Relaxed structures from a DFT study of interstitial Ti inside the layer in free-standing monolayer 2H-WS2

They can include metastable forms and reference structures, such as a clean host or a free molecule. Learned potentials proposed many of the starting structures, and made any amorphous part.

A slab (S72TiW36, charge +1, net moment 3 μB), relaxed in HSE06:
109
Lattice="18.9535 0 0 -9.4768 16.4142 0 0 0 19" pbc="T T F"
S 0 2.17 7.75
S -7.597 15.329 7.75
S 7.599 15.33 7.751
S 3.167 1.828 7.947
S 6.327 1.833 7.916
S 9.477 1.829 7.914
S 12.627 1.833 7.916
S 15.787 1.829 7.947
S -1.606 4.617 7.926
S 1.607 4.616 7.926
S 4.751 4.563 7.916
S 7.902 4.562 7.915
S 11.053 4.562 7.915
S 14.204 4.563 7.916
S -3.164 7.311 7.909
S 0.001 7.315 7.907
S 3.165 7.311 7.909
S 6.323 7.292 7.914
S 9.477 7.29 7.915
S 12.631 7.292 7.914
S -4.727 10.018 7.909
S -1.576 10.033 7.907
S 1.577 10.033 7.907
S 4.728 10.018 7.909
S 7.901 10.019 7.916
S 11.054 10.019 7.916
S -6.282 12.715 7.926
S 6.283 12.715 7.926
S -3.141 12.757 7.907
S 0.001 12.763 7.907
S 3.143 12.757 7.907
S 9.477 12.757 7.947
S -4.675 15.497 7.926
S -1.563 15.499 7.909
S 1.564 15.499 7.909
S 4.676 15.498 7.926
W 0.001 0 8.373
W 6.356 0.005 9.474
W 9.477 0.002 9.472
W 12.599 0.005 9.475
W 4.752 2.743 9.481
W 7.903 2.741 9.476
W 11.052 2.741 9.476
W 14.203 2.743 9.481
W -1.585 2.797 9.49
W 1.586 2.797 9.49
W 0.001 5.512 9.477
W 3.182 5.501 9.474
W 6.326 5.473 9.475
W 9.477 5.471 9.475
W 12.629 5.473 9.476
W 15.772 5.502 9.474
W -4.74 8.206 9.472
W -1.579 8.218 9.47
W 1.58 8.218 9.47
W 4.741 8.206 9.472
W 7.9 8.2 9.475
W 11.055 8.2 9.476
W -3.149 10.937 9.47
W 0.001 10.943 9.469
W 3.151 10.937 9.47
W 6.304 10.908 9.474
W 9.477 10.928 9.481
W 12.651 10.908 9.474
W -7.847 13.642 9.49
W 7.848 13.643 9.49
W -4.703 13.658 9.477
W -1.57 13.674 9.47
W 1.571 13.674 9.47
W 4.704 13.658 9.477
W -6.261 16.389 9.49
W 6.262 16.389 9.49
Ti 0.002 0 10.784
S 3.17 1.83 11.027
S 6.332 1.83 11.039
S 9.477 1.826 11.035
S 12.623 1.83 11.039
S 15.785 1.83 11.027
S -1.61 4.63 11.031
S 1.611 4.63 11.031
S 4.751 4.568 11.038
S 7.902 4.562 11.036
S 11.052 4.562 11.036
S 14.204 4.568 11.039
S -3.163 7.315 11.035
S 0.001 7.321 11.037
S 3.164 7.315 11.035
S 6.321 7.294 11.034
S 9.477 7.29 11.036
S 12.634 7.294 11.034
S -4.723 10.017 11.035
S -1.574 10.034 11.032
S 1.576 10.034 11.032
S 4.724 10.017 11.035
S 7.896 10.016 11.039
S 11.058 10.016 11.039
S -6.272 12.704 11.031
S 6.273 12.705 11.031
S -3.136 12.754 11.037
S 0.001 12.761 11.032
S 3.137 12.754 11.037
S 9.477 12.755 11.027
S -4.661 15.494 11.031
S -1.56 15.497 11.035
S 1.561 15.497 11.035
S 4.663 15.494 11.031
S 0 2.21 11.25
S -7.562 15.309 11.25
S 7.564 15.31 11.249

A slab (S72TiW36, charge +1, net moment 1 μB), relaxed in HSE06:
109
Lattice="18.9535 0 0 -9.4768 16.4142 0 0 0 19" pbc="T T F"
S 0 1.819 7.222
S 3.159 1.823 7.185
S 6.318 1.826 7.172
S 9.48 1.825 7.166
S 12.641 1.827 7.179
S 15.791 1.824 7.197
S -1.583 4.548 7.192
S 1.581 4.556 7.184
S 4.741 4.558 7.172
S 7.901 4.561 7.165
S 11.059 4.56 7.169
S 14.216 4.558 7.18
S -3.16 7.293 7.173
S -0.001 7.289 7.173
S 3.161 7.295 7.167
S 6.321 7.296 7.166
S 9.479 7.296 7.168
S 12.636 7.295 7.171
S -4.74 10.031 7.173
S -1.581 10.03 7.168
S 1.581 10.031 7.165
S 4.743 10.033 7.169
S 7.903 10.032 7.178
S 11.056 10.032 7.179
S -6.33 12.769 7.193
S -3.165 12.769 7.174
S 0.001 12.768 7.166
S 3.167 12.771 7.173
S 6.328 12.771 7.187
S 9.476 12.761 7.196
S -7.903 15.504 7.223
S -4.741 15.505 7.185
S -1.578 15.504 7.168
S 1.584 15.504 7.169
S 4.748 15.509 7.189
S 7.912 15.51 7.238
W 6.326 0.003 8.733
W 9.478 0.002 8.725
W 12.632 0.001 8.737
W 4.745 2.739 8.738
W 7.902 2.738 8.726
W 11.054 2.738 8.73
W 14.209 2.742 8.749
W -3.162 5.477 8.739
W 0.002 5.473 8.741
W 3.166 5.477 8.732
W 6.323 5.473 8.726
W 9.478 5.472 8.726
W 12.634 5.473 8.732
W -4.738 8.207 8.731
W -1.58 8.208 8.729
W 1.581 8.208 8.726
W 4.741 8.207 8.725
W 7.898 8.203 8.729
W 11.057 8.204 8.732
W -6.315 10.936 8.739
W -3.159 10.942 8.729
W 0.001 10.943 8.724
W 3.16 10.942 8.726
W 6.317 10.938 8.736
W 9.479 10.933 8.748
W -4.737 13.679 8.742
W -1.578 13.679 8.727
W 1.58 13.679 8.726
W 4.74 13.679 8.744
W 0.012 0.009 8.788
W 3.179 0.015 8.758
W 15.774 0.013 8.769
W 1.603 2.746 8.757
W 17.35 2.733 8.762
W 7.899 13.652 8.766
W 11.041 13.658 8.761
S 3.182 1.837 10.315
S 6.331 1.828 10.29
S 9.476 1.824 10.286
S 12.622 1.827 10.296
S 15.769 1.837 10.327
S 0.02 1.876 10.323
S -1.587 4.578 10.303
S 1.593 4.585 10.3
S 4.749 4.569 10.29
S 7.901 4.561 10.284
S 11.053 4.561 10.288
S 14.207 4.572 10.299
S -3.159 7.303 10.292
S 0.002 7.304 10.29
S 3.163 7.303 10.286
S 6.318 7.294 10.285
S 9.477 7.291 10.288
S 12.636 7.295 10.29
S -4.731 10.026 10.292
S -1.576 10.033 10.285
S 1.579 10.032 10.283
S 4.734 10.026 10.287
S 7.893 10.016 10.295
S 11.063 10.017 10.298
S 6.3 12.744 10.309
S 9.475 12.735 10.326
S -6.307 12.751 10.303
S -3.151 12.764 10.29
S 0.001 12.765 10.283
S 3.152 12.762 10.289
S -7.844 15.494 10.324
S -4.711 15.501 10.301
S -1.571 15.501 10.286
S 1.573 15.5 10.288
S 4.71 15.497 10.309
S 7.806 15.448 10.398
Ti 0 0.005 11.835

A slab (S72TiW36, net moment 2 μB), relaxed in HSE06:
109
Lattice="18.9535 0 0 -9.4768 16.4142 0 0 0 19" pbc="T T F"
S 0 2.142 7.717
S -7.621 15.343 7.715
S 7.623 15.344 7.717
S 3.164 1.827 7.936
S 6.323 1.831 7.903
S 9.477 1.828 7.9
S 12.631 1.831 7.903
S 15.791 1.826 7.937
S -1.6 4.596 7.916
S 1.601 4.596 7.916
S 4.747 4.561 7.903
S 7.901 4.561 7.901
S 11.054 4.561 7.901
S 14.207 4.561 7.903
S -3.161 7.307 7.895
S 0.001 7.307 7.894
S 3.163 7.307 7.895
S 6.322 7.293 7.9
S 9.477 7.292 7.901
S 12.633 7.293 7.9
S -4.729 10.023 7.895
S -1.576 10.032 7.893
S 1.578 10.032 7.893
S 4.731 10.023 7.895
S 7.901 10.023 7.903
S 11.054 10.023 7.903
S -6.296 12.73 7.915
S 6.298 12.73 7.916
S -3.148 12.761 7.894
S 0.001 12.764 7.893
S 3.149 12.761 7.894
S 9.477 12.762 7.936
S -4.695 15.503 7.916
S -1.567 15.499 7.895
S 1.569 15.499 7.895
S 4.697 15.503 7.916
W 0.002 0 8.446
W 6.349 0.003 9.46
W 9.477 0 9.456
W 12.606 0.003 9.46
W 4.749 2.742 9.468
W 7.902 2.74 9.461
W 11.053 2.74 9.461
W 14.205 2.742 9.468
W -1.585 2.779 9.483
W 1.586 2.779 9.483
W 0.001 5.502 9.465
W 3.177 5.496 9.46
W 6.324 5.473 9.461
W 9.477 5.471 9.46
W 12.631 5.473 9.461
W 15.778 5.496 9.46
W -4.738 8.207 9.456
W -1.578 8.216 9.455
W 1.58 8.216 9.455
W 4.739 8.207 9.457
W 7.899 8.202 9.461
W 11.056 8.202 9.46
W -3.15 10.939 9.455
W 0.001 10.943 9.453
W 3.152 10.939 9.455
W 6.306 10.916 9.46
W 9.478 10.931 9.468
W 12.649 10.915 9.46
W -7.862 13.652 9.482
W -4.711 13.663 9.464
W -1.572 13.674 9.455
W 1.573 13.674 9.455
W 4.713 13.663 9.465
W 7.864 13.652 9.482
W -6.277 16.398 9.482
W 6.278 16.398 9.483
Ti 0.001 0.001 10.83
S 3.17 1.83 11.017
S 6.33 1.828 11.023
S 9.477 1.824 11.018
S 12.624 1.828 11.023
S 15.784 1.83 11.018
S -1.607 4.618 11.019
S 1.608 4.617 11.019
S 4.748 4.568 11.023
S 7.901 4.561 11.02
S 11.053 4.562 11.02
S 14.206 4.568 11.023
S -3.161 7.312 11.018
S 0.001 7.317 11.021
S 3.162 7.312 11.018
S 6.319 7.295 11.018
S 9.477 7.291 11.02
S 12.636 7.295 11.018
S -4.725 10.021 11.018
S -1.575 10.034 11.015
S 1.576 10.034 11.015
S 4.726 10.02 11.018
S 7.896 10.019 11.023
S 11.06 10.019 11.023
S -6.281 12.714 11.018
S 6.283 12.714 11.019
S -3.14 12.756 11.021
S 0.001 12.762 11.015
S 3.141 12.756 11.021
S 9.478 12.754 11.017
S -4.674 15.497 11.018
S -1.563 15.496 11.018
S 1.564 15.496 11.018
S 4.675 15.498 11.018
S 0 2.215 11.285
S -7.558 15.307 11.284
S 7.56 15.307 11.284

A slab (S72TiW36), relaxed in HSE06:
109
Lattice="18.9535 0 0 -9.4768 16.4142 0 0 0 19" pbc="T T F"
S 7.729 15.405 7.601
S 12.622 1.828 7.743
S 11.028 4.549 7.739
S 14.2 4.554 7.726
S -3.155 7.303 7.707
S 0.012 7.287 7.749
S 9.454 7.276 7.739
S 12.619 7.285 7.713
S -4.73 10.03 7.707
S -1.57 10.036 7.719
S 1.585 10.026 7.735
S 4.735 10.012 7.743
S 7.895 10.017 7.744
S 11.044 10.021 7.726
S 6.307 12.732 7.725
S -3.16 12.781 7.749
S -0.001 12.774 7.735
S 3.154 12.764 7.73
S 1.562 15.509 7.742
S 4.703 15.51 7.725
S 6.255 1.829 7.84
S 9.441 1.826 7.769
S 15.823 1.871 7.767
S 0.019 1.956 7.818
S 4.712 4.502 7.84
S 7.862 4.539 7.783
S -1.573 4.561 7.796
S 3.159 7.274 7.774
S 6.302 7.263 7.769
S -6.313 12.771 7.797
S 9.532 12.767 7.767
S -7.773 15.452 7.818
S -1.598 15.513 7.774
S 1.583 4.521 7.865
S -4.77 15.525 7.865
S 3.087 1.782 7.987
W 9.389 16.363 8.987
W 12.62 0.001 9.297
W 15.769 0.017 9.258
W 11.043 2.735 9.306
W 14.203 2.744 9.302
W 9.463 5.463 9.311
W 12.62 5.469 9.281
W 15.764 5.503 9.283
W -1.581 8.218 9.281
W 1.577 8.219 9.311
W 4.736 8.207 9.32
W 7.89 8.195 9.306
W 11.046 8.194 9.281
W 14.211 8.204 9.262
W -3.15 10.935 9.281
W 0.005 10.945 9.286
W 3.16 10.943 9.294
W 6.312 10.928 9.297
W 9.478 10.928 9.302
W 12.648 10.9 9.284
W 7.899 13.647 9.259
W -1.57 13.67 9.311
W 1.581 13.679 9.294
W 4.735 13.676 9.281
W -0.001 16.411 9.32
W 7.882 2.73 9.356
W -1.581 2.784 9.411
W -0.009 5.512 9.356
W 3.164 5.489 9.375
W 6.305 5.46 9.356
W -7.856 13.652 9.411
W -4.708 13.65 9.356
W -3.141 16.409 9.375
W 4.713 2.721 9.453
W 1.513 2.774 9.527
W -6.318 16.337 9.527
S 7.939 15.526 10.743
S 14.193 4.575 10.846
S -3.178 7.323 10.833
S 12.634 7.294 10.83
S -4.724 10 10.833
S -1.576 10.032 10.84
S 11.059 10.004 10.847
S 3.165 12.77 10.848
S 6.319 12.765 10.835
S 4.738 15.503 10.835
S 9.487 1.818 10.884
S 12.626 1.825 10.858
S 15.755 1.817 10.872
S 7.906 4.564 10.9
S 11.055 4.562 10.857
S -1.659 4.677 10.886
S -0.018 7.35 10.878
S 3.156 7.34 10.894
S 6.319 7.307 10.885
S 9.479 7.293 10.857
S 1.579 10.049 10.856
S 4.734 10.04 10.864
S 7.893 10.021 10.858
S -6.255 12.639 10.887
S -3.12 12.724 10.878
S 9.451 12.736 10.873
S 0.015 12.757 10.856
S -1.542 15.477 10.894
S 1.586 15.493 10.864
S 6.342 1.811 10.955
S 4.739 4.587 10.955
S 1.588 4.685 10.958
S -4.625 15.446 10.958
S 3.132 1.808 11.064
Ti 0.497 0.286 11.24
S -0.103 2.451 11.399
S -7.405 15.099 11.399

A slab (S72TiW36, charge -1, net moment 1 μB), relaxed in r2SCAN+rVV10:
109
Lattice="19.0199 0 0 -9.5099 16.4717 0 0 0 19" pbc="T T F"
S -0.025 2.193 7.688
S -7.622 15.352 7.689
S 7.717 15.435 7.744
S 6.323 1.829 7.905
S 9.502 1.831 7.901
S 12.674 1.837 7.904
S 15.846 1.845 7.931
S -1.615 4.636 7.915
S 1.594 4.635 7.902
S 4.746 4.56 7.905
S 7.915 4.569 7.903
S 11.086 4.574 7.901
S 14.254 4.58 7.902
S -3.173 7.341 7.891
S 0.001 7.348 7.89
S 3.174 7.338 7.895
S 6.338 7.312 7.9
S 9.504 7.313 7.901
S 12.674 7.317 7.899
S -4.738 10.052 7.891
S -1.573 10.072 7.89
S 1.592 10.076 7.89
S 4.755 10.064 7.895
S 7.928 10.057 7.904
S 11.094 10.053 7.903
S -6.301 12.754 7.916
S -3.145 12.798 7.89
S 0.013 12.811 7.89
S 3.174 12.813 7.894
S 6.337 12.788 7.914
S 9.522 12.8 7.932
S -4.697 15.534 7.903
S -1.568 15.551 7.896
S 1.584 15.556 7.895
S 4.734 15.564 7.914
S 3.125 1.803 7.961
W 0.088 0.049 8.4
W 12.662 0.003 9.464
W 15.829 0 9.482
W 4.737 2.734 9.474
W 7.915 2.74 9.465
W 11.085 2.746 9.464
W -1.599 2.81 9.485
W 1.519 2.829 9.48
W 14.254 2.754 9.471
W -3.192 5.531 9.462
W 0.001 5.542 9.466
W 3.177 5.517 9.463
W 6.331 5.483 9.465
W 9.502 5.485 9.464
W 12.67 5.491 9.464
W -4.754 8.236 9.459
W 4.756 8.24 9.46
W 7.922 8.226 9.464
W 11.091 8.226 9.464
W -1.582 8.253 9.457
W 1.586 8.255 9.458
W -6.315 10.941 9.463
W -3.153 10.974 9.458
W 0.01 10.986 9.456
W 3.172 10.984 9.458
W 6.334 10.964 9.464
W 9.513 10.966 9.471
W -7.875 13.68 9.486
W -4.71 13.7 9.467
W -1.567 13.717 9.458
W 1.589 13.725 9.458
W 4.745 13.72 9.467
W 7.915 13.708 9.482
W -6.3 16.371 9.481
W -3.143 16.463 9.463
W 0.005 16.47 9.46
Ti 0.101 0.057 10.717
S 3.122 1.802 11.001
S 6.329 1.825 11.03
S 9.502 1.828 11.025
S 12.668 1.835 11.03
S 15.842 1.848 11.026
S 4.745 4.568 11.03
S 7.916 4.57 11.026
S 11.086 4.574 11.027
S 14.253 4.587 11.029
S -1.62 4.656 11.023
S 1.601 4.651 11.032
S -3.172 7.346 11.027
S 3.172 7.342 11.024
S 6.335 7.314 11.025
S 9.505 7.312 11.027
S 12.677 7.319 11.024
S 0.001 7.357 11.03
S 11.1 10.049 11.03
S -4.733 10.05 11.027
S -1.572 10.073 11.023
S 1.59 10.077 11.023
S 4.75 10.063 11.026
S 7.924 10.053 11.03
S -6.287 12.739 11.024
S -3.137 12.793 11.03
S 0.012 12.809 11.023
S 3.167 12.809 11.027
S 6.325 12.777 11.024
S 9.521 12.795 11.026
S -4.681 15.532 11.033
S -1.564 15.547 11.024
S 1.58 15.553 11.026
S 4.718 15.56 11.024
S 7.676 15.412 11.246
S -0.028 2.251 11.31
S -7.574 15.32 11.312

A slab (S72TiW36, charge -1, net moment 1 μB), relaxed in HSE06:
109
Lattice="18.9535 0 0 -9.4768 16.4142 0 0 0 19" pbc="T T F"
S -0.031 2.191 7.692
S -7.594 15.291 7.691
S 7.692 15.384 7.741
S 6.296 1.821 7.904
S 9.466 1.824 7.899
S 12.627 1.83 7.901
S 15.787 1.841 7.928
S 4.726 4.542 7.904
S -1.611 4.619 7.914
S 1.584 4.617 7.903
S 7.884 4.552 7.901
S 11.044 4.557 7.899
S 14.201 4.565 7.9
S -3.163 7.315 7.888
S 0 7.323 7.888
S 3.161 7.311 7.894
S 6.313 7.285 7.899
S 9.468 7.285 7.899
S 12.628 7.29 7.897
S -4.723 10.016 7.888
S -1.569 10.037 7.888
S 1.586 10.041 7.888
S 4.738 10.03 7.892
S 7.899 10.02 7.901
S 11.054 10.015 7.9
S -6.282 12.708 7.914
S 6.318 12.746 7.911
S -3.135 12.752 7.888
S 0.012 12.767 7.888
S 3.164 12.769 7.891
S 9.488 12.752 7.929
S -4.686 15.478 7.902
S -1.565 15.496 7.893
S 1.578 15.502 7.892
S 4.721 15.512 7.912
S 3.108 1.794 7.961
W 0.094 0.054 8.424
W 0.009 10.948 9.449
W 12.619 0.003 9.456
W 15.777 0.004 9.474
W 4.716 2.722 9.468
W 7.884 2.729 9.459
W 11.044 2.736 9.457
W 14.2 2.745 9.464
W -1.601 2.801 9.481
W 1.506 2.817 9.475
W -3.184 5.511 9.456
W -0.003 5.524 9.461
W 3.163 5.496 9.457
W 6.306 5.462 9.459
W 9.466 5.465 9.457
W 12.623 5.471 9.456
W -4.739 8.206 9.452
W -1.579 8.224 9.45
W 1.58 8.226 9.451
W 4.738 8.211 9.453
W 7.892 8.196 9.457
W 11.05 8.195 9.456
W -6.295 10.901 9.456
W -3.143 10.935 9.45
W 3.161 10.947 9.451
W 6.312 10.926 9.456
W 9.478 10.925 9.464
W -7.85 13.627 9.481
W -4.694 13.65 9.46
W -1.562 13.668 9.451
W 1.584 13.678 9.451
W 4.731 13.674 9.459
W 7.891 13.661 9.474
W -6.284 16.31 9.475
W -3.135 16.405 9.456
W 0.004 16.411 9.453
Ti 0.112 0.064 10.734
S 3.106 1.793 10.99
S 6.304 1.816 11.019
S 9.467 1.82 11.014
S 12.621 1.828 11.018
S 15.781 1.842 11.014
S -1.618 4.642 11.012
S 1.591 4.634 11.021
S 4.726 4.551 11.019
S 7.886 4.552 11.015
S 11.044 4.557 11.015
S 14.2 4.572 11.018
S -3.163 7.321 11.015
S 0 7.332 11.019
S 3.159 7.316 11.013
S 6.31 7.288 11.014
S 9.469 7.285 11.015
S 12.631 7.292 11.012
S -4.718 10.014 11.015
S -1.567 10.038 11.011
S 1.584 10.042 11.011
S 4.733 10.028 11.014
S 7.894 10.016 11.018
S 11.06 10.011 11.018
S -6.265 12.692 11.012
S -3.127 12.747 11.019
S 6.305 12.735 11.011
S 9.486 12.745 11.014
S 0.012 12.764 11.011
S 3.157 12.765 11.015
S -4.668 15.474 11.021
S -1.561 15.492 11.012
S 1.575 15.499 11.013
S 4.705 15.507 11.011
S 7.649 15.359 11.238
S -0.036 2.258 11.309
S -7.538 15.253 11.309

A slab (S72TiW36, charge -2), relaxed in r2SCAN+rVV10:
109
Lattice="19.0199 0 0 -9.5099 16.4717 0 0 0 19" pbc="T T F"
S -0.002 2.157 7.707
S -7.642 15.39 7.707
S 7.644 15.393 7.708
S 3.152 1.819 7.95
S 6.336 1.831 7.91
S 9.509 1.832 7.906
S 12.683 1.832 7.91
S 15.865 1.82 7.949
S -1.604 4.627 7.911
S 1.602 4.626 7.91
S 4.755 4.57 7.91
S 7.924 4.574 7.909
S 11.094 4.574 7.909
S 14.264 4.571 7.91
S -3.172 7.335 7.897
S 0 7.34 7.895
S 3.171 7.335 7.897
S 6.342 7.318 7.906
S 9.509 7.319 7.909
S 12.677 7.318 7.906
S -4.743 10.056 7.897
S -1.581 10.068 7.893
S 1.58 10.068 7.893
S 4.743 10.056 7.897
S 7.928 10.066 7.91
S 11.091 10.066 7.91
S -6.305 12.768 7.911
S -3.153 12.8 7.895
S 0 12.805 7.893
S 3.153 12.8 7.895
S 6.305 12.77 7.911
S 9.51 12.828 7.949
S -4.702 15.545 7.91
S -1.572 15.549 7.897
S 1.571 15.55 7.897
S 4.702 15.546 7.911
W 0.003 0.001 8.401
W 4.75 2.742 9.476
W 7.924 2.744 9.469
W 11.094 2.744 9.47
W 14.268 2.743 9.476
W -1.56 2.812 9.484
W 1.557 2.812 9.484
W -3.18 5.521 9.467
W 0 5.532 9.469
W 3.178 5.52 9.467
W 6.339 5.489 9.469
W 9.509 5.489 9.47
W 12.679 5.49 9.47
W -4.752 8.236 9.464
W -1.583 8.249 9.462
W 1.583 8.249 9.462
W 4.752 8.237 9.464
W 7.924 8.234 9.469
W 11.095 8.235 9.469
W -6.318 10.956 9.467
W -3.157 10.975 9.462
W 0 10.98 9.46
W 3.157 10.975 9.462
W 6.318 10.957 9.467
W 9.51 10.984 9.476
W -7.855 13.713 9.484
W -4.719 13.704 9.469
W -1.574 13.717 9.461
W 1.574 13.717 9.462
W 4.719 13.705 9.469
W 7.856 13.715 9.484
W -6.296 16.413 9.484
W 6.296 16.416 9.484
W -3.139 16.463 9.467
W 0 16.467 9.464
W 3.139 16.463 9.467
Ti 0.003 0.001 10.661
S 3.152 1.819 11.014
S 6.341 1.827 11.033
S 9.509 1.827 11.029
S 12.678 1.828 11.033
S 15.865 1.82 11.015
S -1.608 4.641 11.031
S 1.607 4.641 11.031
S 4.754 4.576 11.033
S 7.924 4.574 11.031
S 11.094 4.574 11.031
S 14.265 4.577 11.033
S -3.17 7.34 11.03
S 0 7.348 11.032
S 3.17 7.339 11.03
S 6.338 7.32 11.029
S 9.509 7.319 11.031
S 12.681 7.32 11.029
S -4.738 10.055 11.03
S -1.579 10.069 11.027
S 1.579 10.069 11.028
S 4.738 10.056 11.03
S 7.923 10.064 11.033
S 11.097 10.064 11.033
S -6.294 12.757 11.031
S -3.146 12.796 11.032
S 0 12.803 11.027
S 3.146 12.797 11.032
S 6.294 12.759 11.031
S 9.51 12.828 11.015
S -4.687 15.541 11.031
S -1.568 15.546 11.03
S 1.568 15.546 11.03
S 4.687 15.542 11.031
S -0.002 2.206 11.293
S -7.6 15.366 11.293
S 7.602 15.369 11.291

A slab (S72TiW36, charge -2), relaxed in HSE06:
109
Lattice="18.9535 0 0 -9.4768 16.4142 0 0 0 19" pbc="T T F"
S -0.001 2.154 7.71
S -7.612 15.336 7.709
S 7.615 15.339 7.711
S 3.141 1.814 7.948
S 6.314 1.826 7.907
S 9.477 1.826 7.903
S 12.639 1.827 7.907
S 15.81 1.815 7.948
S -1.596 4.609 7.91
S 1.596 4.608 7.909
S 4.739 4.555 7.907
S 7.897 4.559 7.906
S 11.056 4.559 7.906
S 14.214 4.556 7.907
S -3.16 7.31 7.895
S 0 7.316 7.892
S 3.161 7.31 7.895
S 6.32 7.293 7.904
S 9.477 7.295 7.906
S 12.633 7.294 7.904
S -4.726 10.022 7.895
S -1.575 10.033 7.891
S 1.576 10.034 7.891
S 4.728 10.023 7.895
S 7.902 10.032 7.908
S 11.053 10.031 7.907
S -6.284 12.727 7.91
S 6.286 12.728 7.91
S -3.141 12.756 7.892
S 0.001 12.762 7.891
S 3.143 12.757 7.892
S 9.477 12.784 7.948
S -4.688 15.492 7.909
S -1.566 15.496 7.895
S 1.567 15.497 7.895
S 4.69 15.493 7.91
W 0.003 0.002 8.427
W 4.735 2.734 9.469
W 7.897 2.736 9.462
W 11.056 2.736 9.462
W 14.217 2.735 9.469
W -1.555 2.801 9.478
W 1.552 2.801 9.478
W -3.169 5.501 9.46
W 0 5.514 9.463
W 3.168 5.501 9.46
W 6.318 5.471 9.462
W 9.477 5.471 9.462
W 12.635 5.471 9.462
W -4.735 8.209 9.457
W -1.577 8.221 9.454
W 1.578 8.221 9.454
W 4.736 8.209 9.457
W 7.897 8.206 9.462
W 11.056 8.206 9.462
W -6.297 10.919 9.46
W -3.146 10.937 9.454
W 0.001 10.943 9.452
W 3.147 10.938 9.454
W 6.298 10.92 9.46
W 9.477 10.945 9.47
W -7.829 13.667 9.478
W -4.701 13.657 9.462
W -1.568 13.67 9.454
W 1.569 13.67 9.454
W 4.703 13.658 9.463
W 7.831 13.668 9.478
W -6.275 16.358 9.477
W -3.129 16.408 9.459
W 0 16.411 9.457
W 3.129 16.408 9.46
W 6.276 16.361 9.478
Ti 0.003 0.002 10.676
S 3.143 1.814 11.002
S 6.32 1.822 11.021
S 9.477 1.822 11.017
S 12.633 1.823 11.021
S 15.809 1.816 11.004
S -1.601 4.626 11.019
S 1.601 4.625 11.019
S 4.738 4.561 11.021
S 7.897 4.559 11.019
S 11.056 4.559 11.019
S 14.215 4.562 11.021
S -3.159 7.314 11.018
S 0 7.324 11.021
S 3.159 7.314 11.018
S 6.316 7.295 11.017
S 9.477 7.294 11.019
S 12.637 7.296 11.017
S -4.721 10.021 11.018
S -1.573 10.035 11.016
S 1.574 10.035 11.016
S 4.723 10.022 11.018
S 7.895 10.029 11.021
S 11.059 10.028 11.021
S -6.271 12.715 11.019
S 6.273 12.716 11.019
S -3.134 12.753 11.021
S 0.001 12.76 11.015
S 3.136 12.753 11.021
S 9.477 12.782 11.004
S -4.671 15.488 11.019
S -1.563 15.493 11.017
S 1.564 15.493 11.018
S 4.673 15.489 11.019
S -0.001 2.212 11.291
S -7.562 15.308 11.29
S 7.566 15.311 11.289

A slab (S72TiW36), relaxed in r2SCAN+rVV10:
109
Lattice="19.0199 0 0 -9.5099 16.4717 0 0 0 19" pbc="T T F"
S 7.343 15.892 6.925
Ti 8.682 15.12 8.346
S -0.018 1.808 8.923
S 3.165 1.845 8.904
S 6.342 1.832 8.894
S 9.519 1.826 8.893
S 12.698 1.82 8.891
S 15.885 1.803 8.904
S -1.583 4.568 8.907
S 1.58 4.571 8.906
S 4.755 4.578 8.899
S 7.928 4.573 8.894
S 11.103 4.569 8.893
S 14.277 4.562 8.895
S -3.17 7.319 8.898
S -0.003 7.32 8.902
S 3.167 7.322 8.9
S 6.338 7.319 8.899
S 9.509 7.317 8.894
S 12.682 7.315 8.894
S -4.762 10.069 8.897
S -1.589 10.068 8.899
S 1.584 10.068 8.902
S 4.756 10.073 8.906
S 7.91 10.063 8.904
S 11.086 10.066 8.899
S -6.358 12.822 8.906
S -3.176 12.816 8.897
S 0.001 12.812 8.898
S 3.177 12.813 8.906
S 6.35 12.838 8.923
S 9.485 12.83 8.897
S 4.796 15.54 8.904
S -7.954 15.569 8.897
S -4.76 15.565 8.899
S -1.579 15.558 8.894
S 1.602 15.553 8.895
W 6.433 16.418 10.426
W -0.013 0.037 10.547
W 3.167 0.016 10.464
W 6.343 0.002 10.456
W -1.578 2.737 10.475
W 1.582 2.748 10.478
W 4.758 2.748 10.461
W 7.932 2.743 10.456
W 11.107 2.738 10.454
W 14.279 2.729 10.458
W -3.17 5.488 10.461
W -0.002 5.493 10.468
W 3.17 5.492 10.463
W 6.344 5.488 10.46
W 9.515 5.485 10.455
W 12.687 5.482 10.456
W -1.589 8.238 10.462
W 1.582 8.238 10.464
W 4.753 8.235 10.463
W 7.924 8.232 10.461
W 11.094 8.231 10.456
W 14.262 8.236 10.457
W -3.176 10.985 10.459
W -0.004 10.983 10.462
W 3.167 10.981 10.468
W 6.336 10.982 10.478
W 9.495 10.976 10.464
W 12.67 10.985 10.459
W -4.763 13.733 10.459
W -1.586 13.729 10.457
W 1.588 13.727 10.461
W 4.765 13.725 10.474
W 7.886 13.719 10.547
W 11.083 13.733 10.486
W 0.011 16.47 10.456
W 3.191 16.467 10.458
S 3.178 1.832 12.03
S 6.347 1.831 12.02
S 9.52 1.827 12.017
S 12.693 1.822 12.017
S 15.857 1.772 12.008
S -1.591 4.578 12.03
S 1.588 4.586 12.031
S 4.759 4.577 12.023
S 7.932 4.571 12.019
S 11.102 4.568 12.017
S 14.271 4.561 12.021
S -3.175 7.321 12.022
S -0.004 7.325 12.028
S 3.169 7.321 12.025
S 6.341 7.317 12.023
S 9.513 7.314 12.02
S 12.68 7.314 12.018
S -4.762 10.067 12.019
S -1.592 10.07 12.023
S 1.579 10.068 12.028
S 4.747 10.058 12.031
S 7.928 10.058 12.03
S 11.085 10.062 12.02
S -6.343 12.813 12.026
S -3.175 12.817 12.02
S -0.003 12.815 12.022
S 3.164 12.815 12.03
S -4.756 15.567 12.02
S -1.579 15.56 12.018
S 1.6 15.558 12.021
S 4.808 15.58 12.008
S -0.003 1.873 12.073
S 6.301 12.792 12.072
S 9.522 12.799 12.05
S -7.908 15.552 12.05
S 7.933 15.552 12.075
